Relaxed structures from a DFT study of an adlayer of MoCp on Mo(321)

They can include metastable forms and reference structures, such as a clean host or a free molecule. Learned potentials proposed many of the starting structures, and made any amorphous part.

A slab (C35H35Mo73), relaxed in rev-vdW-DF2 with the first 30 atoms held:
143
Lattice="9.9571 0 0 -1.9914 11.1768 0 0 0 27.5" pbc="T T F"
Mo 0 0 6
Mo 7.966 1.863 6
Mo 5.974 3.726 6
Mo 3.983 5.588 6
Mo 1.991 7.451 6
Mo 0 9.314 6
Mo 2.987 0.532 6.841
Mo 0.996 2.395 6.841
Mo 8.961 4.258 6.841
Mo 6.97 6.121 6.841
Mo 4.978 7.983 6.841
Mo 2.987 9.846 6.841
Mo 5.974 1.065 7.683
Mo 3.983 2.927 7.683
Mo 1.991 4.79 7.683
Mo 0 6.653 7.683
Mo 7.966 8.516 7.683
Mo 5.974 10.379 7.683
Mo 8.961 1.597 8.525
Mo 6.97 3.46 8.525
Mo 4.978 5.322 8.525
Mo 2.987 7.185 8.525
Mo 0.996 9.048 8.525
Mo -0.996 10.911 8.525
Mo 3.983 0.266 9.366
Mo 1.991 2.129 9.366
Mo 0 3.992 9.366
Mo 7.966 5.854 9.366
Mo 5.974 7.717 9.366
Mo 3.983 9.58 9.366
Mo 6.977 0.794 10.196
Mo 4.97 2.666 10.198
Mo 2.984 4.526 10.217
Mo 1.013 6.386 10.224
Mo -0.984 8.254 10.22
Mo 6.98 10.108 10.191
Mo 7.987 3.18 11.025
Mo 5.987 5.049 11.03
Mo 2.008 8.777 11.042
Mo 0.035 1.324 11.052
Mo 3.997 6.923 11.085
Mo 0.033 10.637 11.056
Mo 2.989 1.86 11.912
Mo 1.026 3.718 11.892
Mo -0.991 5.566 11.88
Mo 6.979 7.445 11.883
Mo 4.992 9.339 11.88
Mo 3.042 11.155 11.883
Mo 8.021 0.526 12.727
Mo 6.018 2.396 12.662
Mo 0.016 7.91 12.735
Mo 7.982 9.866 12.744
Mo 3.99 4.243 12.781
Mo 1.99 6.099 12.767
Mo 8.954 2.891 13.515
Mo 6.963 4.779 13.523
Mo 5.034 6.651 13.466
Mo 1.024 1.053 13.617
Mo 2.953 8.491 13.606
Mo 1.038 10.328 13.576
Mo 4.081 1.592 14.29
Mo 7.952 7.158 14.335
Mo 6.08 9.03 14.315
Mo -0.1 5.191 14.38
Mo 4.06 10.961 14.366
Mo 2.008 3.443 14.505
Mo 7.028 2.26 15.119
Mo -0.892 9.47 15.113
Mo 5.069 3.921 15.18
C 1.457 9.082 15.519
H 2.605 5.937 15.578
H 0.624 8.344 15.719
C 2.727 8.269 15.691
H 6.273 10.346 15.788
C 1.759 5.329 15.872
C 3.76 9.331 15.873
H 5.202 0.423 15.975
Mo 2.138 0.735 15.999
Mo -0.172 2.656 16.021
H 4.552 6.074 15.953
H 8.364 0.833 16.138
C 0.489 5.936 16.266
H 2.721 7.456 16.419
C 6.709 8.2 16.354
H 4.631 8.906 16.456
C 1.579 10.249 16.51
C 3.08 10.532 16.479
H 6.999 5.17 16.553
H 0.46 6.96 16.631
Mo 3.381 2.532 16.731
H 5.918 7.548 16.741
C 8.085 7.775 16.671
C 6.676 9.676 16.665
C 1.972 4.158 16.77
C 4.827 5.581 16.91
H 8.318 6.745 16.92
C -0.232 4.856 16.969
H 5.886 1.896 17.055
C 8.043 10.049 17.126
C 8.105 1.245 17.16
C 6.181 5.271 17.268
C -1.17 8.856 17.296
H 2.869 4.33 17.446
C 0.742 3.938 17.512
H 8.763 5.004 17.458
H 1.303 9.891 17.526
C 6.775 1.611 17.681
Mo 4.876 10.549 17.688
H -1.72 10.948 17.706
H -0.252 8.748 17.874
C 9.111 1.869 18.004
C 4.113 5.793 18.137
H 3.071 6.1 18.232
H 4.385 0.663 18.349
H 0.114 1.411 18.271
H 0.77 3.571 18.535
C 3.539 1.225 18.747
C 6.275 5.284 18.667
H 4.246 7.809 18.794
C 7.049 2.434 18.857
C 8.387 2.57 19.043
H 4.44 3.273 19.084
C 3.602 2.586 19.2
H 7.175 5.093 19.247
C 5.004 5.603 19.198
H 6.746 8.664 19.183
C 4.513 8.79 19.171
C 2.377 0.637 19.344
H 0.076 10.773 19.253
C 5.848 9.248 19.37
H 6.273 2.865 19.48
H 2.539 9.803 19.49
C 3.625 9.838 19.524
C 5.791 10.591 19.834
H 8.865 3.086 19.878
C 4.407 10.952 19.929
H 8.625 0.058 20.07
C 2.498 2.807 20.061
C 1.767 1.608 20.159
H 6.009 0.727 20.273
H 4.758 5.685 20.257
H 2.267 3.747 20.561
H 0.864 1.463 20.752
